Relaxed structures from a DFT study of an O vacancy in amorphous InGaZnO4 of low density (5.24 g/cm³)

They can include metastable forms and reference structures, such as a clean host or a free molecule. Learned potentials proposed many of the starting structures, and made any amorphous part.

A periodic cell (Ga24In24O95Zn24, charge +2), relaxed in HSE06:
167
Lattice="13.4327 0 0 0 13.4327 0 0 0 13.4327" pbc="T T T"
O 3.024 0.202 0.041
O 3.821 6.245 0.16
O 1.798 2.795 0.374
Ga 3.469 1.939 0.546
Zn 7.364 3.839 0.548
Zn 7.34 12.301 0.52
In 5.775 6.954 0.621
In 1.477 10.056 0.741
O 13.253 5.051 0.895
O 12.797 9.974 0.95
In 9.696 6.311 0.984
O 9.996 8.335 0.978
Ga 8.543 9.391 1.278
In 4.239 12.583 1.393
O 3.281 10.685 1.456
O 7.258 8.091 1.608
Ga 1.041 3.891 1.651
O 8.314 5.134 1.74
In 13.201 7.043 1.658
Zn 3.033 6.561 1.891
O 4.369 1.266 1.98
O 1.588 7.899 2.092
O 7.071 2.803 2.177
O 6.585 13.042 2.171
O 11.28 6.034 2.466
Ga 6.084 1.397 2.635
Zn 11.714 4.129 2.591
O 2.182 4.917 2.612
O 4.772 7.302 2.64
O 13.253 3.006 2.727
O 8.52 10.473 2.736
O 5.636 10.247 2.845
Ga 12.569 10.181 2.764
Ga 6.16 8.494 3.033
O 0.908 10.645 3.049
O 12.416 8.326 3.204
Ga 3.844 10.505 3.213
O 10.219 3.241 3.273
In 8.22 4.005 3.476
O 3.487 12.344 3.487
O 11.34 11.069 3.73
In 6.987 11.62 3.658
Zn 1.439 8.846 3.773
Ga 11.063 7.244 3.88
Zn 1.496 12.231 4.1
O 0.064 0.127 4.151
Ga 0.098 1.955 4.228
O 9.425 7.956 4.225
O 5.894 1.247 4.444
Zn 2.173 4.425 4.453
O 3.357 9.274 4.453
In 9.66 10.069 4.485
Zn 11.885 12.654 4.737
Ga 10.321 2.181 4.751
O 7.233 5.263 4.776
O 6.36 8.144 4.811
O 1.695 2.558 4.854
Zn 4.428 13.343 4.893
In 4.402 7.479 5.043
O 10.289 0.356 5.063
O 8.547 2.673 5.149
O 3.975 5.423 5.186
Zn 7.901 7.009 5.251
O 8.3 11.424 5.307
O 5.671 11.902 5.291
O 12.093 2.446 5.409
O 11.592 6.67 5.541
O 0.969 8.731 5.585
Ga 7.039 1.855 5.737
Zn 5.746 4.798 5.833
O 1.264 5.4 5.909
O 1.931 11.714 5.949
In 0.097 7.028 6.098
O 10.464 9.576 6.369
In 2.592 9.803 6.534
Ga 7.022 12.053 6.493
O 3.776 0.63 6.556
Zn 2.017 1.757 6.554
Ga 9.524 0.227 6.725
O 7.671 0.412 6.687
O 5.916 2.989 6.714
Zn 10.348 7.68 6.655
O 12.144 12.065 6.666
O 3.64 8.017 6.942
In 3.007 5.19 7.091
O 8.629 7.056 7.06
Ga 10.901 10.965 7.426
In 0.592 12.143 7.435
Ga 4.483 2.112 7.474
In 12.297 2.15 7.464
O 3.026 3.186 7.486
O 0.618 0.892 7.639
O 10.151 1.802 7.559
O 5.126 5.612 7.768
O 9.634 12.22 7.85
O 12.859 7.487 8.091
O 1.092 10.074 8.087
Zn 4.254 12.821 8.088
O 3.736 11.015 8.248
O 6.56 11.783 8.206
O 12.922 3.829 8.545
Zn 6.216 4.326 8.669
O 2.141 6.086 8.715
Ga 13.151 9.128 8.844
In 4.256 7.4 8.885
In 7.782 7.424 8.857
O 6.068 8.442 8.915
O 4.449 1.119 9.016
Ga 9.094 2.375 9.004
O 11.513 10.069 8.981
In 0.056 5.785 9.108
Zn 5.505 10.292 9.072
O 7.436 2.971 9.207
Zn 8.156 12.175 9.229
O 12.13 1.509 9.617
Zn 0.501 0.7 9.665
O 0.585 12.155 9.679
O 8.91 0.663 9.939
O 9.576 7.828 9.914
In 2.319 10.631 9.852
O 7.857 5.674 9.987
Ga 11.969 3.405 10.129
O 10.124 3.479 10.069
O 3.507 8.978 10.194
Ga 10.177 9.493 10.22
O 11.8 5.46 10.311
Zn 10.786 0.393 10.35
O 8.967 10.87 10.398
O 5.344 3.99 10.464
Zn 2.472 5.367 10.499
In 9.798 5.69 10.625
O 0.283 9.425 10.587
In 4.442 2.16 10.794
O 6.047 11.039 10.78
O 4.012 6.512 10.893
Zn 7.246 4.135 11.049
O 3.287 12.165 11.032
O 2.646 3.547 11.076
O 0.786 6.145 11.117
O 1.359 1.045 11.341
In 12.767 11.226 11.314
O 5.755 0.609 11.416
In 7.746 1.108 11.648
Ga 5.068 12.346 11.559
O 11.159 12.496 11.585
O 13.001 3.437 11.712
Zn 0.771 7.957 11.81
Ga 3.773 8.136 11.887
O 10.953 9.97 11.855
Ga 1.251 2.769 11.985
Ga 9.548 11.52 12.056
Ga 2.007 12.942 12.139
In 4.551 4.837 12.262
In 12.541 5.454 12.35
O 7.941 2.958 12.364
Zn 6.409 10.043 12.378
O 10.408 5.646 12.626
O 0.912 11.577 12.633
O 5.398 8.485 12.676
O 2.242 8.727 12.728
O 8.603 13.006 12.71
O 4.566 2.809 12.854
O 6.464 5.31 12.995
O 12.736 7.462 13.099
O 8.212 10.481 13.246
O 5.518 11.864 13.312
Zn 11.497 8.941 13.37

A periodic cell (Ga24In24O95Zn24), relaxed in r2SCAN:
167
Lattice="13.4327 0 0 0 13.4327 0 0 0 13.4327" pbc="T T T"
O 3.128 0.345 0.039
O 3.774 6.243 0.141
Zn 6.696 3.421 0.316
O 1.821 2.864 0.382
Zn 7.218 12.423 0.426
Ga 3.52 2.095 0.599
In 5.643 6.997 0.782
O 13.18 5.101 0.936
O 9.809 8.131 0.911
In 1.47 9.937 0.889
O 12.765 9.588 0.977
In 9.328 6.081 1.246
Ga 8.47 9.301 1.279
In 4.226 12.646 1.442
O 3.257 10.716 1.516
Ga 1.036 3.977 1.647
In 12.96 7.26 1.62
O 7.154 8.068 1.741
Zn 2.889 6.639 1.823
O 4.322 1.384 2.073
O 6.982 2.886 2.132
O 6.521 13.134 2.101
O 1.469 7.925 2.169
Zn 11.765 4.229 2.518
O 2.253 4.948 2.575
O 11.292 6.114 2.567
O 8.451 10.511 2.644
Ga 6.043 1.469 2.702
O 13.258 3.027 2.666
O 4.617 7.418 2.71
Ga 12.487 10.166 2.722
O 5.584 10.369 2.855
O 10.225 3.254 3.049
O 0.832 10.667 3.038
Ga 6.047 8.622 3.095
In 8.246 4.134 3.264
Ga 3.79 10.557 3.285
O 12.374 8.4 3.419
O 3.495 12.416 3.505
O 11.258 11.17 3.563
In 6.992 11.739 3.606
Zn 1.332 8.865 3.869
O 0.093 0.195 4.016
Ga 10.999 7.275 4.01
O 9.332 8.012 3.996
Zn 1.485 12.272 4.043
Ga 0.124 2.03 4.202
Zn 2.216 4.543 4.428
In 9.623 10.104 4.374
O 5.977 1.142 4.481
O 7.03 5.262 4.51
O 3.318 9.29 4.503
Ga 10.339 2.266 4.587
Zn 11.928 12.692 4.588
O 1.728 2.699 4.757
O 6.301 8.216 4.845
Zn 7.86 6.981 4.887
O 10.384 0.442 4.984
O 8.554 2.72 4.969
In 4.367 7.439 5.035
Zn 4.416 13.302 5.004
O 8.4 11.624 5.185
O 12.067 2.633 5.271
O 4.051 5.396 5.332
O 5.701 11.879 5.31
Ga 7.122 1.876 5.72
O 11.435 6.792 5.727
O 0.934 8.817 5.696
O 1.222 5.538 5.843
O 2.095 11.716 5.829
Zn 5.991 4.883 6.1
In 13.404 7.128 6.178
O 10.309 9.59 6.274
O 12.343 11.86 6.367
O 3.748 0.752 6.549
Zn 2.084 1.929 6.469
Ga 7.094 12.056 6.452
Ga 9.614 0.278 6.631
In 2.623 9.808 6.594
O 7.759 0.419 6.708
O 8.467 6.747 6.659
O 6.057 2.966 6.754
Zn 10.088 7.729 6.906
O 3.569 7.893 6.982
O 0.507 1.013 7.051
In 2.901 5.282 7.081
Ga 11.064 10.913 7.236
In 0.709 12.338 7.211
In 12.338 2.276 7.337
O 10.149 1.892 7.493
Ga 4.583 2.183 7.518
O 3.118 3.281 7.477
O 10.064 12.38 7.847
O 5.766 5.665 7.936
O 7.065 11.391 8.095
O 13 7.551 8.237
O 1.107 10.202 8.192
O 3.909 11.01 8.172
Zn 3.623 12.987 8.164
In 7.427 7.085 8.369
O 12.872 3.925 8.539
O 2.198 6.016 8.836
O 9.479 7.912 8.838
O 11.513 10.012 8.809
O 4.46 1.141 9.029
In 4.198 7.433 8.977
O 6.01 8.444 8.968
Ga 13.19 9.236 8.969
Zn 5.666 10.344 8.96
O 1.768 12.741 8.986
Ga 9.199 2.178 9.057
Zn 8.433 12.114 9.132
In 0.029 5.814 9.235
Zn 6.71 4.334 9.306
O 12.225 1.5 9.387
O 7.492 2.528 9.508
Zn 10.992 13.333 9.655
Zn 0.365 0.378 9.841
Ga 10.089 9.323 9.84
In 2.478 10.748 9.77
O 9.13 0.408 9.869
O 8.024 5.702 9.904
Ga 11.978 3.305 10.101
O 10.154 3.125 10.342
O 3.328 8.935 10.282
O 12.471 12.387 10.289
O 5.194 4.021 10.418
O 11.659 5.418 10.35
O 9.154 10.811 10.366
Zn 2.49 5.187 10.594
In 9.83 6.419 10.555
In 4.383 2.2 10.806
O 0.145 9.474 10.764
O 5.987 11.082 10.755
O 3.957 6.496 10.924
O 2.549 3.32 11.069
O 0.785 6.035 11.212
In 7.664 1.122 11.287
O 10.445 8.273 11.283
O 3.214 12.077 11.255
O 5.642 0.663 11.521
O 1.077 0.876 11.583
Ga 5.014 12.376 11.58
O 12.928 3.372 11.732
Zn 0.626 7.897 11.843
In 12.673 11.097 11.84
Ga 1.151 2.643 12.046
Zn 9.299 3.82 11.976
Ga 3.619 8.069 11.97
Ga 9.187 11.277 12.149
In 4.839 5.006 12.187
In 12.405 5.371 12.389
Zn 6.174 10.027 12.371
Ga 1.977 12.919 12.358
O 8.417 12.923 12.485
O 8.011 2.655 12.591
O 10.147 5.377 12.677
O 5.248 8.459 12.745
O 10.852 10.781 12.719
O 2.099 8.575 12.852
O 4.754 2.989 13.02
O 12.524 7.378 13.01
O 0.893 11.594 12.981
Zn 11.111 8.793 13.064
O 7.949 10.345 13.245
O 6.561 5.345 13.348
O 5.43 11.84 13.326

A periodic cell (Ga24In24O95Zn24), relaxed in r2SCAN:
167
Lattice="13.4327 0 0 0 13.4327 0 0 0 13.4327" pbc="T T T"
O 3.123 0.347 0.04
O 3.777 6.264 0.145
Zn 6.721 3.426 0.315
O 1.813 2.863 0.37
Zn 7.211 12.44 0.426
Ga 3.513 2.098 0.597
In 5.647 7.011 0.798
O 13.155 5.072 0.938
O 9.805 8.14 0.893
In 1.464 9.94 0.896
O 12.758 9.575 0.993
In 9.32 6.064 1.167
Ga 8.473 9.311 1.279
In 4.217 12.645 1.442
O 3.261 10.707 1.52
Ga 1.029 3.962 1.642
In 12.963 7.234 1.635
O 7.163 8.075 1.749
Zn 2.896 6.634 1.836
O 4.312 1.384 2.074
O 6.983 2.878 2.126
O 6.513 13.131 2.105
O 1.469 7.909 2.183
Zn 11.761 4.217 2.503
O 2.245 4.939 2.573
O 11.288 6.105 2.569
Ga 6.034 1.468 2.701
O 13.261 3.017 2.673
O 4.631 7.411 2.731
Ga 12.489 10.143 2.744
O 8.453 10.507 2.658
O 5.595 10.355 2.866
O 0.834 10.652 3.042
O 10.227 3.249 3.055
Ga 6.072 8.613 3.119
In 8.259 4.136 3.245
Ga 3.803 10.545 3.287
O 12.376 8.38 3.438
O 3.498 12.404 3.507
O 11.259 11.15 3.577
In 6.994 11.74 3.61
Zn 1.347 8.852 3.878
O 0.102 0.184 4.018
Ga 10.991 7.255 4.016
O 9.329 8.001 4.032
Zn 1.492 12.258 4.047
Ga 0.122 2.018 4.205
Zn 2.18 4.537 4.424
In 9.619 10.092 4.387
O 5.969 1.123 4.476
O 7.069 5.261 4.523
O 3.329 9.284 4.513
Ga 10.333 2.253 4.588
Zn 11.931 12.688 4.575
O 1.72 2.694 4.776
O 10.373 0.42 4.948
O 6.319 8.209 4.869
O 8.543 2.701 4.955
Zn 7.876 6.973 4.952
Zn 4.412 13.286 5.013
In 4.382 7.438 5.055
O 8.402 11.618 5.196
O 12.065 2.611 5.271
O 5.698 11.862 5.315
O 4.085 5.397 5.37
Ga 7.119 1.854 5.713
O 11.427 6.79 5.742
O 0.949 8.809 5.705
O 1.227 5.548 5.839
O 2.102 11.712 5.835
Zn 6.024 4.859 6.099
In 13.395 7.133 6.181
O 10.306 9.585 6.291
O 12.348 11.863 6.359
Zn 2.08 1.915 6.484
Ga 7.087 12.032 6.461
Ga 9.607 0.242 6.595
O 3.742 0.733 6.56
In 2.635 9.809 6.604
O 7.752 0.398 6.707
O 6.048 2.94 6.742
O 8.481 6.741 6.733
Zn 10.086 7.739 6.932
O 3.591 7.9 7.003
O 0.507 1.005 7.08
In 2.892 5.265 7.082
Ga 11.071 10.919 7.228
In 0.711 12.328 7.217
In 12.333 2.273 7.34
O 10.15 1.861 7.441
Ga 4.58 2.164 7.521
O 3.119 3.27 7.487
O 10.055 12.37 7.839
O 5.889 5.6 7.956
O 7.07 11.359 8.102
O 13.01 7.548 8.247
O 1.114 10.197 8.192
O 3.916 10.992 8.195
Zn 3.627 12.973 8.186
O 12.879 3.927 8.534
In 7.456 7.027 8.469
O 2.229 6.021 8.844
O 11.528 10.017 8.793
O 9.455 7.944 8.911
O 4.461 1.136 9.041
Ga 9.199 2.168 8.996
In 4.156 7.465 9.013
O 6.016 8.395 9.018
Ga 13.2 9.233 8.976
Zn 5.676 10.311 8.982
O 1.768 12.733 8.995
Zn 8.413 12.136 9.133
Zn 6.694 4.281 9.246
In 0.051 5.807 9.242
O 12.207 1.508 9.388
O 7.491 2.52 9.457
Zn 10.985 13.34 9.649
Zn 0.358 0.391 9.826
Ga 10.105 9.398 9.849
In 2.467 10.746 9.79
O 9.125 0.42 9.858
Ga 11.946 3.323 10.091
O 8.139 5.59 10.086
O 10.12 3.179 10.234
O 11.684 5.441 10.342
O 3.32 8.941 10.325
O 12.469 12.385 10.259
O 5.215 4.023 10.433
O 9.172 10.871 10.389
Zn 2.495 5.187 10.617
In 9.931 6.547 10.605
In 4.397 2.203 10.818
O 0.178 9.491 10.764
O 5.997 11.081 10.762
O 3.959 6.497 10.943
O 2.551 3.314 11.063
O 0.794 6.034 11.222
In 7.695 1.162 11.298
O 10.585 8.395 11.284
O 3.226 12.091 11.252
O 5.668 0.669 11.522
Zn 8.929 4.133 11.545
O 1.067 0.874 11.577
Ga 5.027 12.387 11.574
O 12.92 3.377 11.712
In 12.675 11.114 11.824
Zn 0.612 7.894 11.852
Ga 1.141 2.645 12.03
Ga 3.613 8.056 12.014
In 4.854 5.009 12.199
Ga 9.207 11.325 12.179
In 12.368 5.354 12.395
Zn 6.173 10.041 12.388
Ga 1.978 12.924 12.351
O 7.969 2.802 12.466
O 8.425 12.968 12.51
O 10.083 5.446 12.596
O 5.249 8.472 12.764
O 10.872 10.851 12.761
O 2.083 8.566 12.874
O 4.749 2.996 13.029
O 12.524 7.361 13.028
O 0.899 11.591 12.973
Zn 11.156 8.847 13.121
O 7.958 10.376 13.254
O 5.427 11.848 13.325
O 6.569 5.365 13.362

A periodic cell (Ga24In24O95Zn24), relaxed in HSE06:
167
Lattice="13.4327 0 0 0 13.4327 0 0 0 13.4327" pbc="T T T"
O 3.124 0.334 0.059
O 3.767 6.248 0.125
Zn 6.704 3.429 0.315
O 1.834 2.856 0.389
Zn 7.225 12.416 0.438
Ga 3.532 2.083 0.599
In 5.628 7.004 0.771
O 13.181 5.084 0.928
O 9.784 8.113 0.909
In 1.482 9.932 0.887
O 12.786 9.614 0.95
In 9.341 6.067 1.25
Ga 8.453 9.287 1.279
O 3.251 10.721 1.535
In 4.219 12.639 1.45
Ga 1.029 3.96 1.645
In 12.97 7.237 1.626
O 7.127 8.071 1.736
Zn 2.889 6.627 1.824
O 4.349 1.364 2.058
O 6.99 2.882 2.132
O 6.548 13.123 2.122
O 1.458 7.913 2.163
Zn 11.752 4.211 2.508
O 2.233 4.942 2.572
O 11.315 6.106 2.579
O 8.455 10.497 2.64
Ga 6.064 1.458 2.698
O 13.25 3.013 2.658
O 4.607 7.405 2.696
Ga 12.49 10.17 2.69
O 5.577 10.354 2.877
O 10.214 3.239 3.045
O 0.83 10.662 3.031
Ga 6.019 8.602 3.09
In 8.244 4.125 3.264
Ga 3.79 10.558 3.3
O 12.37 8.407 3.382
O 11.263 11.163 3.546
O 3.499 12.414 3.51
In 6.999 11.71 3.601
Zn 1.316 8.87 3.862
O 0.087 0.194 4.009
Ga 11.014 7.279 4.006
O 9.351 8.017 4.008
Zn 1.482 12.27 4.03
Ga 0.112 2.024 4.197
Zn 2.191 4.552 4.424
In 9.636 10.104 4.363
O 5.978 1.175 4.479
O 7.061 5.249 4.524
O 3.312 9.288 4.509
Ga 10.338 2.265 4.586
Zn 11.92 12.687 4.581
O 1.714 2.703 4.737
O 6.283 8.198 4.834
Zn 7.862 6.984 4.891
O 10.39 0.449 4.999
O 8.564 2.723 4.978
Zn 4.445 13.32 4.993
In 4.36 7.465 5.076
O 8.401 11.6 5.167
O 12.063 2.634 5.274
O 5.728 11.902 5.3
O 4.047 5.437 5.367
Ga 7.131 1.882 5.72
O 11.45 6.814 5.724
O 0.938 8.785 5.695
O 1.213 5.545 5.846
O 2.065 11.695 5.828
Zn 6.003 4.888 6.114
In 13.402 7.122 6.206
O 10.319 9.613 6.264
Zn 2.087 1.934 6.443
O 12.35 11.867 6.375
Ga 7.121 12.06 6.439
O 3.745 0.756 6.54
Ga 9.631 0.299 6.649
In 2.586 9.805 6.6
O 7.779 0.42 6.691
O 8.459 6.789 6.668
O 6.058 2.959 6.753
Zn 10.085 7.755 6.901
O 0.498 1.032 7.021
O 3.572 7.934 7.01
In 2.876 5.276 7.083
Ga 11.072 10.921 7.238
In 0.708 12.37 7.194
In 12.344 2.291 7.338
O 3.118 3.287 7.448
O 10.163 1.902 7.517
Ga 4.577 2.189 7.501
O 10.079 12.391 7.849
O 5.8 5.674 7.95
O 7.082 11.41 8.085
O 1.122 10.189 8.227
O 3.919 11.036 8.17
Zn 3.618 13.01 8.167
O 13.014 7.554 8.255
In 7.437 7.092 8.381
O 12.857 3.936 8.543
O 2.175 6.002 8.825
O 9.49 7.92 8.844
O 11.515 10.014 8.806
Zn 5.688 10.358 8.948
O 4.444 1.175 9.023
In 4.207 7.46 8.986
O 6.018 8.45 8.959
Ga 13.191 9.24 8.996
O 1.749 12.743 8.967
Ga 9.214 2.18 9.08
Zn 8.46 12.105 9.13
In 0.011 5.818 9.248
Zn 6.73 4.351 9.331
O 12.246 1.499 9.379
O 7.518 2.541 9.536
Zn 11.001 13.351 9.687
Ga 10.098 9.322 9.847
In 2.518 10.766 9.751
Zn 0.363 0.358 9.877
O 9.131 0.413 9.882
O 8.045 5.726 9.91
Ga 11.998 3.291 10.107
O 3.322 8.944 10.283
O 10.184 3.105 10.365
O 5.216 4.031 10.447
O 11.656 5.421 10.364
O 9.161 10.805 10.377
O 12.455 12.405 10.373
Zn 2.479 5.204 10.589
In 9.84 6.421 10.558
In 4.403 2.219 10.796
O 0.069 9.455 10.799
O 5.964 11.084 10.761
O 3.954 6.503 10.912
O 2.572 3.335 11.084
O 0.771 6.042 11.209
O 3.213 12.097 11.244
In 7.671 1.123 11.301
O 10.426 8.265 11.289
O 5.648 0.668 11.488
O 1.103 0.886 11.593
Ga 5.013 12.388 11.585
O 12.954 3.379 11.725
Zn 0.608 7.9 11.866
In 12.671 11.091 11.89
Zn 9.342 3.783 12.007
Ga 3.614 8.07 11.965
Ga 1.175 2.651 12.052
In 4.82 5.005 12.197
Ga 9.186 11.272 12.159
In 12.405 5.367 12.393
Zn 6.172 10.028 12.367
Ga 1.981 12.92 12.367
O 8.415 12.917 12.487
O 8.027 2.639 12.609
O 10.165 5.357 12.694
O 5.239 8.461 12.74
O 10.843 10.769 12.73
O 2.099 8.581 12.847
O 4.753 2.986 13.023
O 12.516 7.363 13.038
O 0.907 11.594 12.986
Zn 11.094 8.773 13.069
O 7.944 10.342 13.249
O 5.426 11.866 13.332
O 6.529 5.349 13.353
